Relaxed structures from a DFT study of Rh on Mo's site in free-standing monolayer 2H-MoS2

They can include metastable forms and reference structures, such as a clean host or a free molecule. Learned potentials proposed many of the starting structures, and made any amorphous part.

A slab (Mo35RhS72, charge +1, net moment 2 μB), relaxed in r2SCAN+rVV10:
108
Lattice="19.0338 0 0 -9.5169 16.4837 0 0 0 19" pbc="T T F"
S 3.2 1.838 7.944
S 6.359 1.836 7.944
S 9.517 1.836 7.943
S 12.675 1.836 7.941
S 15.836 1.839 7.941
S -1.582 4.572 7.933
S 1.584 4.571 7.935
S 4.767 4.586 7.945
S 7.934 4.585 7.945
S 11.1 4.586 7.944
S 14.268 4.588 7.943
S -3.173 7.321 7.944
S 0.001 7.318 7.947
S 3.174 7.32 7.945
S 6.348 7.331 7.945
S 9.517 7.332 7.945
S 12.686 7.332 7.943
S -4.757 10.07 7.945
S -1.585 10.066 7.944
S 1.585 10.065 7.944
S 4.758 10.07 7.945
S 7.933 10.079 7.944
S 11.101 10.08 7.945
S -6.328 12.817 7.942
S -3.163 12.814 7.944
S 0 12.814 7.943
S 3.163 12.813 7.942
S 6.33 12.817 7.94
S 9.518 12.836 7.949
S -4.724 15.558 7.933
S -1.578 15.566 7.943
S 1.577 15.566 7.941
S 4.725 15.557 7.929
S 0.002 1.737 8.01
S -7.888 15.57 7.962
S 7.888 15.567 7.958
Mo 3.249 0.012 9.502
Mo 6.36 0 9.502
Mo 9.517 0.002 9.5
Mo 12.674 0 9.498
Mo 15.785 0.012 9.498
Mo 1.626 2.762 9.501
Mo 4.778 2.756 9.502
Mo 7.937 2.753 9.502
Mo 11.098 2.753 9.5
Mo 14.257 2.756 9.498
Mo 17.41 2.763 9.499
Mo -3.171 5.489 9.499
Mo 0.001 5.48 9.5
Mo 3.173 5.489 9.502
Mo 6.35 5.501 9.502
Mo 9.517 5.502 9.501
Mo 12.685 5.502 9.5
Mo -1.587 8.235 9.5
Mo 1.588 8.235 9.501
Mo 4.761 8.239 9.502
Mo 7.933 8.248 9.502
Mo 11.102 8.249 9.501
Mo 14.274 8.24 9.501
Mo -6.343 10.989 9.501
Mo -3.169 10.983 9.501
Mo 0 10.983 9.5
Mo 3.17 10.983 9.5
Mo 6.344 10.989 9.501
Mo 9.517 10.999 9.501
Mo -7.9 13.735 9.5
Mo -4.744 13.734 9.501
Mo -1.581 13.734 9.501
Mo 1.582 13.734 9.499
Mo 4.744 13.733 9.499
Mo 7.901 13.735 9.499
Rh 9.515 16.327 9.5
S 0 1.737 10.988
S -7.89 15.571 11.038
S 7.889 15.57 11.038
S 3.199 1.839 11.059
S 6.359 1.836 11.06
S 9.518 1.835 11.058
S 12.676 1.835 11.056
S 15.836 1.838 11.055
S -1.583 4.571 11.065
S 1.583 4.571 11.067
S 4.767 4.586 11.059
S 7.935 4.585 11.059
S 11.101 4.585 11.057
S 14.268 4.587 11.056
S -3.173 7.32 11.056
S 0 7.317 11.054
S 3.174 7.321 11.057
S 6.348 7.331 11.059
S 9.517 7.332 11.059
S 12.687 7.331 11.058
S -4.757 10.07 11.057
S -1.584 10.066 11.057
S 1.585 10.066 11.057
S 4.758 10.071 11.057
S 7.933 10.08 11.058
S 11.101 10.08 11.058
S -6.328 12.817 11.061
S -3.162 12.813 11.058
S 0.001 12.815 11.057
S 3.164 12.814 11.057
S 6.329 12.818 11.059
S 9.517 12.837 11.052
S -4.725 15.558 11.071
S -1.577 15.566 11.059
S 1.578 15.566 11.057
S 4.725 15.558 11.067

A slab (Mo35RhS72, charge +1), relaxed in r2SCAN+rVV10:
108
Lattice="19.0338 0 0 -9.5169 16.4837 0 0 0 19" pbc="T T F"
S 7.656 15.41 7.747
S 9.512 1.834 8.03
S 12.687 1.836 8.001
S 15.896 1.837 7.976
S -1.565 4.591 8.044
S 7.932 4.579 8.036
S 11.104 4.582 8.016
S 14.284 4.582 8.009
S -3.168 7.326 8.028
S 0.004 7.322 8.044
S 3.172 7.316 8.045
S 6.346 7.32 8.03
S 9.521 7.325 8.016
S 12.693 7.328 8.016
S -4.756 10.077 8.028
S -1.591 10.071 8.036
S 1.573 10.06 8.033
S 4.742 10.052 8.017
S 7.935 10.069 8.001
S 11.111 10.079 8.01
S -6.324 12.833 8.046
S -3.174 12.826 8.045
S -0.017 12.816 8.033
S 3.13 12.796 8
S 6.287 12.762 7.97
S 9.539 12.847 7.978
S 4.677 15.546 7.969
S -1.595 15.572 8.046
S 1.56 15.564 8.018
S 0.012 1.795 8.147
S 3.172 1.831 8.109
S 6.342 1.838 8.06
S 1.598 4.57 8.072
S 4.763 4.573 8.06
S -7.956 15.598 8.15
S -4.76 15.581 8.072
Mo 6.331 16.435 9.447
Mo 14.289 2.737 9.549
Mo 9.516 11.006 9.55
Mo 4.725 13.716 9.529
Mo 7.884 13.748 9.451
Mo 6.356 0.007 9.618
Mo 9.517 0.003 9.59
Mo 12.671 0.001 9.558
Mo -1.563 2.76 9.592
Mo 4.774 2.756 9.634
Mo 7.942 2.753 9.6
Mo 11.112 2.75 9.572
Mo 0.009 5.503 9.613
Mo 3.185 5.5 9.617
Mo 6.356 5.501 9.599
Mo 9.525 5.499 9.579
Mo 12.695 5.493 9.57
Mo 15.859 5.492 9.583
Mo -1.588 8.24 9.593
Mo 1.586 8.24 9.6
Mo 4.762 8.24 9.589
Mo 7.938 8.247 9.572
Mo 11.104 8.247 9.57
Mo 14.273 8.24 9.58
Mo -3.175 10.988 9.594
Mo -0.006 10.985 9.592
Mo 3.163 10.983 9.577
Mo 6.337 10.972 9.558
Mo 12.686 10.988 9.584
Mo -7.908 13.749 9.594
Mo -4.747 13.739 9.614
Mo -1.587 13.736 9.6
Mo 1.576 13.731 9.578
Mo 1.598 2.778 9.671
Mo -6.31 16.478 9.672
Rh 0.234 0.134 9.843
S 7.94 15.573 10.978
S 9.539 1.838 11.144
S 12.707 1.83 11.117
S 15.871 1.77 11.078
S 7.951 4.59 11.15
S 11.114 4.58 11.131
S 14.275 4.558 11.123
S -3.182 7.323 11.141
S 6.361 7.341 11.144
S 9.524 7.334 11.131
S 12.685 7.323 11.129
S -4.766 10.066 11.141
S 1.587 10.077 11.147
S 4.761 10.08 11.134
S 7.939 10.089 11.117
S 11.085 10.083 11.124
S 0.004 12.818 11.148
S 3.171 12.819 11.125
S 6.343 12.833 11.066
S 9.469 12.858 11.081
S 1.594 15.566 11.134
S 4.77 15.56 11.065
S 6.375 1.841 11.175
S 3.207 1.852 11.214
S -1.599 4.589 11.152
S 1.6 4.627 11.194
S 4.782 4.6 11.175
S -0.004 7.338 11.161
S 3.183 7.342 11.16
S -1.59 10.07 11.15
S -6.342 12.803 11.153
S -3.163 12.81 11.161
S -4.709 15.555 11.195
S -1.567 15.568 11.16
S 0.003 1.936 11.252
S -7.837 15.518 11.253

A slab (Mo35RhS72, charge +1, net moment 2 μB), relaxed in HSE06:
108
Lattice="18.902 0 0 -9.451 16.3696 0 0 0 19" pbc="T T F"
S 3.178 1.826 7.949
S 6.317 1.824 7.947
S 9.452 1.824 7.948
S -1.574 4.539 7.943
S 1.572 4.539 7.941
S 4.734 4.557 7.948
S 7.88 4.556 7.948
S 11.023 4.555 7.95
S 3.151 7.271 7.949
S 6.304 7.283 7.947
S 9.451 7.284 7.948
S 12.598 7.282 7.949
S -4.723 10 7.95
S -1.573 9.995 7.949
S 1.573 9.996 7.95
S 7.877 10.013 7.95
S 11.024 10.012 7.949
S -6.282 12.728 7.946
S -3.139 12.724 7.949
S 0 12.726 7.949
S 6.282 12.73 7.949
S -4.688 15.45 7.936
S -1.564 15.458 7.947
S 1.565 15.458 7.95
S 4.687 15.451 7.941
S -0.001 1.716 8.022
S 12.586 1.824 7.952
S 15.722 1.826 7.954
S 14.168 4.556 7.952
S -3.152 7.27 7.951
S -0.001 7.265 7.953
S 4.723 10.002 7.95
S 3.139 12.725 7.951
S 9.45 12.752 7.956
S -7.83 15.463 7.969
S 7.829 15.465 7.972
Mo 3.23 0.011 9.498
Mo 6.319 0 9.497
Mo 9.451 0.003 9.499
Mo 12.582 0 9.502
Mo 15.67 0.012 9.503
Mo 1.613 2.743 9.499
Mo 4.746 2.738 9.497
Mo 7.882 2.736 9.497
Mo 11.019 2.735 9.499
Mo 14.155 2.738 9.502
Mo 17.288 2.742 9.502
Mo 0 5.44 9.499
Mo 3.15 5.452 9.497
Mo 6.306 5.466 9.496
Mo 9.451 5.466 9.497
Mo 12.595 5.466 9.499
Mo 15.751 5.452 9.5
Mo -1.576 8.177 9.499
Mo 1.576 8.178 9.498
Mo 4.726 8.184 9.497
Mo 7.877 8.194 9.497
Mo 11.024 8.194 9.497
Mo 14.175 8.183 9.498
Mo -6.298 10.914 9.498
Mo -3.146 10.907 9.498
Mo 0 10.906 9.498
Mo 3.146 10.907 9.499
Mo 6.298 10.914 9.499
Mo 9.451 10.926 9.498
Mo -7.84 13.643 9.499
Mo -4.709 13.638 9.498
Mo -1.57 13.639 9.498
Mo 1.569 13.639 9.5
Mo 4.708 13.638 9.501
Mo 7.841 13.644 9.501
Rh 9.453 16.208 9.502
S 0.001 1.717 10.979
S 3.18 1.827 11.046
S 6.317 1.825 11.046
S 9.45 1.824 11.048
S 4.735 4.557 11.045
S 7.879 4.556 11.045
S 11.021 4.556 11.047
S 14.167 4.558 11.049
S -3.152 7.271 11.047
S 0 7.266 11.044
S 3.152 7.27 11.045
S 6.304 7.282 11.046
S 9.45 7.284 11.046
S 12.597 7.283 11.048
S -4.723 10.001 11.046
S -1.574 9.996 11.047
S 1.573 9.995 11.047
S 4.723 10 11.046
S 7.878 10.011 11.046
S 11.024 10.012 11.046
S -3.14 12.724 11.047
S -0.001 12.725 11.048
S 3.138 12.724 11.05
S 9.452 12.751 11.043
S -7.828 15.463 11.029
S -1.566 15.458 11.048
S 7.831 15.464 11.031
S 12.584 1.825 11.051
S 15.722 1.827 11.051
S -1.573 4.54 11.058
S 1.573 4.54 11.056
S -6.281 12.728 11.05
S 6.282 12.728 11.052
S 4.686 15.45 11.064
S -4.687 15.45 11.059
S 1.563 15.458 11.051

A slab (Mo35RhS72, charge +1), relaxed in HSE06:
108
Lattice="18.902 0 0 -9.451 16.3696 0 0 0 19" pbc="T T F"
S 9.451 1.824 7.95
S -1.573 4.543 7.941
S 1.573 4.543 7.941
S -6.281 12.727 7.948
S 6.282 12.728 7.948
S -4.689 15.451 7.94
S -1.565 15.46 7.95
S 1.566 15.46 7.95
S 4.69 15.451 7.94
S 0 1.711 8.028
S 3.179 1.825 7.952
S 6.316 1.825 7.95
S 12.587 1.825 7.951
S 15.724 1.826 7.952
S 4.734 4.558 7.951
S 7.88 4.555 7.951
S 11.023 4.555 7.951
S 14.168 4.558 7.951
S -3.151 7.272 7.952
S 0 7.268 7.954
S 3.151 7.272 7.952
S 6.304 7.282 7.95
S 9.451 7.283 7.951
S 12.598 7.282 7.95
S -4.723 10.001 7.951
S -1.573 9.997 7.951
S 1.574 9.997 7.951
S 4.723 10.001 7.951
S 7.878 10.011 7.951
S 11.025 10.011 7.951
S -3.139 12.725 7.951
S 0 12.727 7.951
S 3.14 12.725 7.951
S 9.451 12.749 7.957
S -7.828 15.459 7.967
S 7.829 15.46 7.968
Mo 3.227 0.011 9.5
Mo 6.318 0.001 9.5
Mo 9.451 0.004 9.5
Mo 12.585 0.001 9.5
Mo 15.675 0.012 9.5
Mo 1.612 2.746 9.5
Mo 4.745 2.739 9.5
Mo 7.883 2.736 9.5
Mo 11.02 2.736 9.5
Mo 14.157 2.74 9.5
Mo 17.29 2.746 9.5
Mo 0 5.443 9.5
Mo -3.15 5.454 9.5
Mo 3.151 5.454 9.5
Mo 6.306 5.466 9.5
Mo 9.451 5.466 9.5
Mo 12.596 5.466 9.5
Mo -4.726 8.184 9.5
Mo -1.576 8.179 9.5
Mo 1.576 8.179 9.5
Mo 4.727 8.184 9.5
Mo 7.877 8.193 9.5
Mo 11.025 8.193 9.5
Mo -6.297 10.913 9.5
Mo -3.146 10.908 9.5
Mo 0 10.908 9.5
Mo 3.147 10.908 9.5
Mo 6.298 10.914 9.5
Mo 9.451 10.925 9.5
Mo -7.84 13.64 9.5
Mo -4.709 13.638 9.5
Mo -1.569 13.64 9.5
Mo 1.57 13.64 9.5
Mo 4.709 13.638 9.5
Mo 7.842 13.641 9.5
Rh 9.453 16.198 9.5
S 0 1.711 10.972
S 3.179 1.826 11.048
S 6.316 1.825 11.049
S 9.451 1.824 11.05
S 12.586 1.825 11.049
S 15.723 1.826 11.049
S 4.734 4.558 11.049
S 7.88 4.556 11.049
S 11.023 4.556 11.049
S 14.168 4.558 11.049
S -3.151 7.272 11.048
S 0 7.268 11.046
S 3.152 7.272 11.048
S 6.304 7.282 11.049
S 9.451 7.284 11.048
S 12.598 7.282 11.049
S -4.723 10.001 11.048
S -1.573 9.997 11.049
S 1.574 9.997 11.049
S 4.723 10.001 11.048
S 7.878 10.011 11.048
S 11.025 10.011 11.048
S -3.139 12.725 11.049
S 0 12.727 11.049
S 3.14 12.725 11.049
S 9.451 12.749 11.043
S -7.828 15.459 11.033
S 7.83 15.46 11.032
S -1.573 4.543 11.059
S 1.573 4.543 11.059
S -6.281 12.727 11.052
S 6.282 12.728 11.052
S -4.689 15.451 11.06
S -1.565 15.46 11.05
S 1.566 15.459 11.05
S 4.689 15.451 11.06

A slab (Mo35RhS72, net moment 3 μB), relaxed in HSE06:
108
Lattice="18.902 0 0 -9.451 16.3696 0 0 0 19" pbc="T T F"
S -1.573 4.571 7.949
S 1.584 4.586 7.943
S 3.153 7.286 7.949
S -1.578 10.008 7.95
S 4.717 9.996 7.949
S -6.294 12.728 7.945
S -0.005 12.732 7.95
S 6.271 12.704 7.943
S 4.706 15.446 7.949
S -4.719 15.457 7.945
S 3.159 1.826 7.954
S 6.308 1.82 7.951
S 9.456 1.818 7.951
S 12.608 1.817 7.953
S 15.767 1.81 7.964
S 0.023 1.879 7.958
S 7.881 4.546 7.951
S 11.031 4.544 7.952
S 14.182 4.542 7.953
S 4.732 4.554 7.951
S -3.151 7.281 7.951
S -0.001 7.29 7.95
S 6.303 7.274 7.951
S 9.454 7.271 7.951
S 12.604 7.271 7.951
S -4.725 10.003 7.95
S 1.57 10.006 7.95
S 7.873 9.994 7.951
S 11.029 9.997 7.951
S -3.15 12.731 7.951
S 3.137 12.725 7.95
S 9.449 12.721 7.954
S 7.836 15.41 7.959
S -7.878 15.461 7.964
S -1.575 15.46 7.95
S 1.57 15.458 7.952
Mo 3.178 0.006 9.496
Mo 6.305 -0.001 9.498
Mo 9.45 0 9.499
Rh 18.626 0.16 9.507
Mo 4.736 2.735 9.498
Mo 7.882 2.728 9.499
Mo 11.032 2.725 9.5
Mo 14.184 2.724 9.501
Mo -1.552 2.769 9.502
Mo 1.612 2.788 9.5
Mo -3.15 5.464 9.5
Mo 0.003 5.478 9.5
Mo 3.158 5.474 9.499
Mo 6.306 5.458 9.499
Mo 9.456 5.454 9.499
Mo 12.606 5.453 9.5
Mo -4.726 8.186 9.499
Mo -1.577 8.193 9.5
Mo 1.575 8.192 9.5
Mo 4.726 8.185 9.499
Mo 7.878 8.179 9.499
Mo 11.029 8.179 9.499
Mo -6.297 10.91 9.498
Mo -3.151 10.913 9.499
Mo -0.004 10.915 9.499
Mo 3.144 10.909 9.5
Mo 6.289 10.897 9.5
Mo 9.451 10.9 9.499
Mo -4.724 13.64 9.498
Mo -1.576 13.642 9.499
Mo 1.568 13.638 9.5
Mo 4.708 13.628 9.5
Mo 7.843 13.579 9.5
Mo 11.035 13.614 9.496
Mo 6.277 16.329 9.502
Mo 3.144 16.366 9.5
S 3.16 1.824 11.042
S 6.307 1.82 11.046
S 9.455 1.818 11.047
S 12.607 1.817 11.048
S 15.766 1.81 11.04
S 0.023 1.882 11.047
S 7.881 4.546 11.047
S 11.031 4.544 11.047
S 14.181 4.543 11.048
S 4.733 4.553 11.047
S -3.152 7.282 11.048
S -0.001 7.291 11.05
S 3.153 7.286 11.05
S 6.303 7.274 11.047
S 9.454 7.271 11.047
S 12.604 7.272 11.047
S -4.726 10.004 11.047
S -1.578 10.008 11.049
S 1.57 10.006 11.049
S 4.718 9.996 11.05
S 7.874 9.994 11.047
S 11.029 9.997 11.046
S -6.296 12.73 11.049
S -3.151 12.732 11.046
S -0.005 12.732 11.049
S 3.136 12.724 11.05
S 9.452 12.721 11.042
S 7.833 15.408 11.047
S -7.885 15.466 11.022
S -4.721 15.457 11.049
S -1.576 15.46 11.047
S 1.569 15.458 11.048
S -1.573 4.573 11.053
S 1.585 4.587 11.057
S 6.271 12.703 11.057
S 4.704 15.445 11.053

A slab (Mo35RhS72, net moment 1 μB), relaxed in HSE06:
108
Lattice="18.902 0 0 -9.451 16.3696 0 0 0 19" pbc="T T F"
S 4.641 15.43 7.937
S 7.695 15.363 7.877
S 0.052 1.748 8.007
S 3.229 1.847 7.976
S 6.337 1.828 7.977
S 9.461 1.825 7.967
S 12.597 1.821 7.957
S 15.758 1.81 7.953
S -1.554 4.521 7.965
S 1.6 4.542 7.958
S 14.185 4.545 7.964
S 4.753 4.572 7.975
S 7.895 4.562 7.972
S 11.036 4.558 7.968
S -3.148 7.265 7.972
S 0 7.258 7.972
S 3.152 7.274 7.967
S 6.313 7.29 7.97
S 9.462 7.292 7.972
S 12.605 7.286 7.971
S -4.734 10.015 7.978
S -1.587 9.996 7.971
S 1.559 9.989 7.966
S 4.71 9.99 7.964
S 7.882 10.019 7.969
S 11.024 10.029 7.978
S -3.162 12.738 7.98
S -0.021 12.721 7.967
S 3.11 12.708 7.954
S 6.248 12.693 7.955
S -6.311 12.772 7.991
S 9.459 12.777 7.984
S -4.714 15.479 7.98
S -1.577 15.459 7.969
S 1.545 15.451 7.959
S -7.932 15.573 8.103
Rh 9.09 16.293 9.418
Mo 6.324 0.003 9.527
Mo 9.448 0.001 9.515
Mo -1.538 2.703 9.503
Mo 1.688 2.744 9.522
Mo 7.903 2.742 9.521
Mo 11.037 2.734 9.512
Mo 14.181 2.718 9.502
Mo 4.778 2.758 9.527
Mo -3.137 5.435 9.513
Mo 0.013 5.433 9.516
Mo 3.16 5.467 9.519
Mo 6.324 5.478 9.52
Mo 9.467 5.471 9.518
Mo 12.612 5.461 9.515
Mo -4.724 8.185 9.52
Mo -1.576 8.174 9.518
Mo 1.574 8.175 9.516
Mo 4.724 8.184 9.517
Mo 7.885 8.203 9.519
Mo 11.032 8.202 9.521
Mo -6.307 10.936 9.527
Mo -3.155 10.914 9.523
Mo -0.012 10.903 9.517
Mo 3.131 10.9 9.512
Mo 6.283 10.898 9.512
Mo 9.445 10.942 9.521
Mo -1.579 13.642 9.521
Mo 1.553 13.631 9.511
Mo 4.674 13.618 9.5
Mo 7.802 13.632 9.501
Mo -7.863 13.697 9.546
Mo -4.724 13.66 9.536
Mo 6.221 16.318 9.477
Mo 3.117 16.364 9.503
Mo 3.235 0.079 9.56
S 0.067 1.712 10.991
S 15.762 1.789 11.033
S 7.744 15.407 11.041
S 6.344 1.832 11.074
S 9.47 1.824 11.064
S 12.607 1.816 11.054
S 3.226 1.872 11.094
S -1.554 4.506 11.058
S 1.594 4.546 11.078
S 14.187 4.533 11.057
S 4.753 4.58 11.07
S 7.897 4.564 11.068
S 11.04 4.553 11.062
S -3.146 7.258 11.062
S 0 7.257 11.061
S 3.152 7.277 11.068
S 6.312 7.293 11.067
S 9.461 7.291 11.067
S 12.606 7.28 11.066
S -4.73 10.009 11.068
S -1.581 9.993 11.067
S 1.563 9.991 11.064
S 4.71 9.996 11.064
S 7.875 10.021 11.066
S 11.019 10.026 11.069
S -3.15 12.733 11.073
S -0.011 12.722 11.065
S 3.119 12.715 11.061
S 6.248 12.708 11.054
S -6.302 12.757 11.082
S 9.432 12.778 11.06
S 4.665 15.437 11.05
S -7.802 15.496 11.123
S -4.685 15.473 11.101
S -1.564 15.459 11.072
S 1.558 15.453 11.06

A slab (Mo35RhS72, net moment 1 μB), relaxed in HSE06:
108
Lattice="18.902 0 0 -9.451 16.3696 0 0 0 19" pbc="T T F"
S -6.278 12.713 7.929
S 9.434 12.717 7.945
S -7.84 15.428 7.902
S -4.71 15.454 7.931
S 0.02 1.849 8.013
S 3.154 1.838 7.955
S 6.311 1.822 7.951
S 9.459 1.819 7.958
S 12.611 1.818 7.969
S 15.769 1.812 7.995
S 7.882 4.548 7.958
S 11.033 4.544 7.962
S 14.184 4.541 7.971
S -1.572 4.561 7.974
S 1.578 4.581 7.961
S 4.731 4.556 7.959
S -3.148 7.277 7.966
S 0 7.284 7.967
S 3.152 7.282 7.961
S 6.303 7.274 7.958
S 9.455 7.271 7.958
S 12.607 7.269 7.961
S -4.72 9.997 7.956
S -1.573 10.003 7.96
S 1.573 10.003 7.961
S 4.719 9.997 7.959
S 7.872 9.994 7.955
S 11.032 9.993 7.952
S -3.141 12.726 7.951
S 0 12.729 7.958
S 3.14 12.725 7.962
S 6.271 12.712 7.955
S 7.844 15.422 7.99
S -1.569 15.458 7.953
S 1.574 15.458 7.961
S 4.712 15.451 7.968
Mo 3.188 0.006 9.48
Mo 9.45 -0.001 9.505
Mo 4.739 2.733 9.502
Mo 7.883 2.728 9.503
Mo 11.03 2.726 9.511
Mo 14.18 2.726 9.523
Mo -1.561 2.77 9.542
Mo 1.615 2.783 9.515
Mo -3.15 5.465 9.52
Mo 0.002 5.475 9.521
Mo 3.158 5.47 9.512
Mo 6.307 5.458 9.506
Mo 9.456 5.455 9.507
Mo 12.605 5.455 9.513
Mo -4.724 8.186 9.509
Mo -1.575 8.191 9.514
Mo 1.577 8.19 9.513
Mo 4.727 8.184 9.509
Mo 7.878 8.18 9.505
Mo 11.03 8.181 9.505
Mo -6.295 10.909 9.498
Mo -3.148 10.912 9.504
Mo -0.002 10.914 9.509
Mo 3.146 10.908 9.51
Mo 6.292 10.9 9.508
Mo 9.454 10.901 9.497
Mo -7.859 13.611 9.458
Mo -4.721 13.639 9.489
Mo -1.574 13.64 9.502
Mo 1.569 13.638 9.51
Mo 4.708 13.629 9.514
Mo 7.846 13.584 9.508
Mo 6.27 16.336 9.533
Mo -3.144 16.367 9.496
Mo 3.142 16.366 9.515
Rh 18.622 0.156 9.614
S -7.96 15.516 10.92
S 3.166 1.817 11.045
S 6.309 1.815 11.048
S 11.031 10.001 11.048
S -6.301 12.741 11.039
S -3.153 12.734 11.046
S 9.461 12.728 11.032
S -4.724 15.455 11.042
S -1.579 15.459 11.05
S 9.452 1.817 11.054
S 12.599 1.817 11.063
S 15.753 1.815 11.072
S 0.018 1.902 11.098
S 4.736 4.549 11.055
S 7.881 4.545 11.053
S 11.028 4.546 11.058
S 14.176 4.549 11.066
S -1.576 4.584 11.08
S 1.588 4.58 11.073
S -3.153 7.286 11.063
S 0.002 7.292 11.066
S 3.156 7.284 11.061
S 6.306 7.274 11.055
S 9.455 7.273 11.053
S 12.602 7.276 11.057
S -4.726 10.008 11.053
S -1.578 10.01 11.058
S 1.572 10.006 11.06
S 4.722 9.996 11.059
S 7.881 9.997 11.051
S -0.007 12.732 11.056
S 3.136 12.723 11.061
S 6.277 12.705 11.066
S 4.692 15.442 11.073
S 7.806 15.402 11.089
S 1.564 15.457 11.058

A slab (Mo35RhS72, charge -1), relaxed in r2SCAN+rVV10:
108
Lattice="19.0338 0 0 -9.5169 16.4837 0 0 0 19" pbc="T T F"
S 7.762 15.4 7.725
S 12.717 1.826 7.94
S 15.953 1.829 7.936
S 14.307 4.568 7.949
S 7.922 10.032 7.93
S 11.124 10.044 7.944
S 4.738 10.051 7.942
S 6.298 12.742 7.878
S 3.141 12.802 7.928
S 9.547 12.755 7.899
S 4.718 15.539 7.896
S 1.573 15.564 7.948
S 6.326 1.834 7.997
S 9.519 1.826 7.964
S -1.554 4.62 7.995
S 1.608 4.638 8.014
S 4.756 4.574 8.001
S 7.932 4.565 7.972
S 11.119 4.564 7.952
S -3.162 7.34 7.961
S 3.174 7.34 7.979
S 6.341 7.306 7.964
S 9.527 7.302 7.95
S 12.707 7.31 7.95
S 0.005 7.355 7.978
S -4.754 10.077 7.956
S -1.593 10.088 7.965
S 1.572 10.078 7.961
S -6.347 12.825 7.961
S -3.191 12.835 7.976
S -0.02 12.826 7.959
S -4.806 15.584 8.002
S -1.608 15.574 7.975
S 3.144 1.844 8.061
S 0.057 1.937 8.068
S -8.089 15.598 8.13
Mo 7.924 13.644 9.379
Mo 6.386 16.402 9.375
Mo 6.334 0 9.545
Mo 7.941 2.74 9.532
Mo 11.127 2.734 9.505
Mo 14.32 2.724 9.489
Mo -3.168 5.513 9.52
Mo 6.355 5.491 9.535
Mo 9.533 5.479 9.512
Mo 12.711 5.476 9.505
Mo -4.754 8.243 9.511
Mo 4.762 8.249 9.521
Mo 7.936 8.221 9.503
Mo 11.116 8.219 9.502
Mo -1.587 8.265 9.527
Mo 1.587 8.268 9.534
Mo 9.511 10.946 9.48
Mo -6.339 10.983 9.512
Mo -3.179 10.995 9.522
Mo -0.008 11.002 9.52
Mo 3.165 10.989 9.504
Mo 6.326 10.96 9.482
Mo 11.07 13.643 9.524
Mo -4.776 13.74 9.54
Mo -1.595 13.741 9.526
Mo 1.58 13.733 9.503
Mo 4.748 13.708 9.452
Mo 0.002 16.48 9.517
Mo 3.179 16.472 9.487
Mo -1.529 2.803 9.56
Mo 4.764 2.757 9.574
Mo 1.597 2.877 9.63
Mo 3.194 5.539 9.559
Mo 0.016 5.557 9.559
Mo -6.36 16.461 9.597
Rh 0.322 0.413 9.776
S 8.08 15.575 10.812
S 15.912 1.746 11.014
S 12.731 1.813 11.046
S 7.923 10.055 11.044
S 3.183 12.827 11.046
S 6.355 12.816 11
S 9.464 12.772 11.024
S 4.812 15.548 10.991
S 3.191 1.849 11.145
S 6.365 1.829 11.104
S 9.545 1.825 11.072
S 14.294 4.547 11.058
S -1.598 4.643 11.096
S 4.781 4.601 11.112
S 7.954 4.574 11.08
S 11.127 4.562 11.061
S -3.179 7.343 11.076
S 6.358 7.332 11.075
S 9.53 7.313 11.06
S 12.699 7.308 11.06
S -0.004 7.385 11.103
S 3.188 7.377 11.098
S -4.764 10.07 11.072
S -1.593 10.094 11.08
S 1.586 10.102 11.078
S 4.759 10.086 11.064
S 11.099 10.052 11.051
S -6.362 12.796 11.094
S -3.18 12.822 11.083
S 0.002 12.831 11.073
S -7.927 15.521 11.149
S -4.752 15.556 11.117
S -1.579 15.568 11.084
S 1.606 15.563 11.058
S 1.616 4.71 11.151
S 0.016 2.107 11.275
